Relaxed structures: Zr2PS2

Sheets with different numbers of (0001) layers were taken from layered Zr2PS2, stacked as in the bulk. Indices refer to the conventional cell of the ordered crystal (R-3m). Each sheet stands free in vacuum, and its atoms and in-plane lattice relaxed.

Zr2PS2 (R-3m), relaxed in rVV10 (our DFT code):
{"group": "R-3m", "cell": {"a": 3.713, "c": 26.8}, "sites": [["P", "3a", 0, 0, 0], ["S", "6c", 0, 0, 0.2202], ["Zr", "6c", 0, 0, 0.3922]]}

Zr2PS2 (R-3m), relaxed in BEEF-vdW (VASP):
{"group": "R-3m", "cell": {"a": 3.694, "c": 28.065}, "sites": [["P", "3a", 0, 0, 0], ["S", "6c", 0, 0, 0.2259], ["Zr", "6c", 0, 0, 0.3891]]}

Zr2PS2 (R-3m), relaxed in LDA (SIESTA):
{"group": "R-3m", "cell": {"a": 3.616, "c": 26.028}, "sites": [["P", "3a", 0, 0, 0], ["S", "6c", 0, 0, 0.2183], ["Zr", "6c", 0, 0, 0.3925]]}

A sheet of Zr2PS2 (R-3m), 1 layer, relaxed in r2SCAN+D3(BJ) (our DFT code):
5
Lattice="3.6785 0 0 -1.8393 3.1857 0 0 0 19.0664" pbc="T T F"
S 1.839 1.062 6.53
Zr 0 2.124 7.967
P 0 0 9.533
Zr 1.839 1.062 11.099
S 0 2.124 12.536

A sheet of Zr2PS2 (R-3m), 1 layer, relaxed in rVV10 (our DFT code):
5
Lattice="3.7139 0 0 -1.857 3.2163 0 0 0 19.0664" pbc="T T F"
S 1.857 1.072 6.501
Zr 0 2.144 7.953
P 0 0 9.533
Zr 1.857 1.072 11.113
S 0 2.144 12.566

A sheet of Zr2PS2 (R-3m), 1 layer, relaxed in BEEF-vdW (VASP):
5
Lattice="3.6927 0 0 -1.8463 3.198 0 0 0 19.0664" pbc="T T F"
S 1.846 1.066 6.518
Zr 0 2.132 7.968
P 0 0 9.533
Zr 1.846 1.066 11.098
S 0 2.132 12.549

A sheet of Zr2PS2 (R-3m), 1 layer, relaxed in LDA (SIESTA):
5
Lattice="3.6199 0 0 -1.8099 3.1349 0 0 0 19.0664" pbc="T T F"
S 1.81 1.045 6.547
Zr 0 2.09 7.992
P 0 0 9.533
Zr 1.81 1.045 11.075
S 0 2.09 12.519

A sheet of Zr2PS2 (R-3m), 2 layers, relaxed in r2SCAN+D3(BJ) (our DFT code):
10
Lattice="3.6762 0 0 -1.8381 3.1836 0 0 0 27.9998" pbc="T T F"
S 1.838 1.061 6.536
Zr 0 2.122 7.974
P 0 0 9.54
Zr 1.838 1.061 11.104
S 0 2.122 12.541
S 0 0 15.459
Zr 1.838 1.061 16.895
P 0 2.122 18.46
Zr 0 0 20.025
S 1.838 1.061 21.464

A sheet of Zr2PS2 (R-3m), 2 layers, relaxed in rVV10 (our DFT code):
10
Lattice="3.7133 0 0 -1.8567 3.2158 0 0 0 27.9998" pbc="T T F"
S 1.857 1.072 6.496
Zr 0 2.144 7.949
P 0 0 9.529
Zr 1.857 1.072 11.108
S 0 2.144 12.563
S 0 0 15.437
Zr 1.857 1.072 16.891
P 0 2.144 18.47
Zr 0 0 20.051
S 1.857 1.072 21.503

A sheet of Zr2PS2 (R-3m), 2 layers, relaxed in BEEF-vdW (VASP):
10
Lattice="3.693 0 0 -1.8465 3.1982 0 0 0 27.9998" pbc="T T F"
S 1.846 1.066 6.296
Zr 0 2.132 7.747
P 0 0 9.312
Zr 1.846 1.066 10.877
S 0 2.132 12.328
S 0 0 15.672
Zr 1.846 1.066 17.123
P 0 2.132 18.688
Zr 0 0 20.253
S 1.846 1.066 21.703

A sheet of Zr2PS2 (R-3m), 2 layers, relaxed in LDA (SIESTA):
10
Lattice="3.6177 0 0 -1.8089 3.133 0 0 0 27.9998" pbc="T T F"
S 1.809 1.044 6.673
Zr 0 2.089 8.119
P 0 0 9.662
Zr 1.809 1.044 11.202
S 0 2.089 12.656
S 0 0 15.344
Zr 1.809 1.044 16.797
P 0 2.089 18.338
Zr 0 0 19.881
S 1.809 1.044 21.327
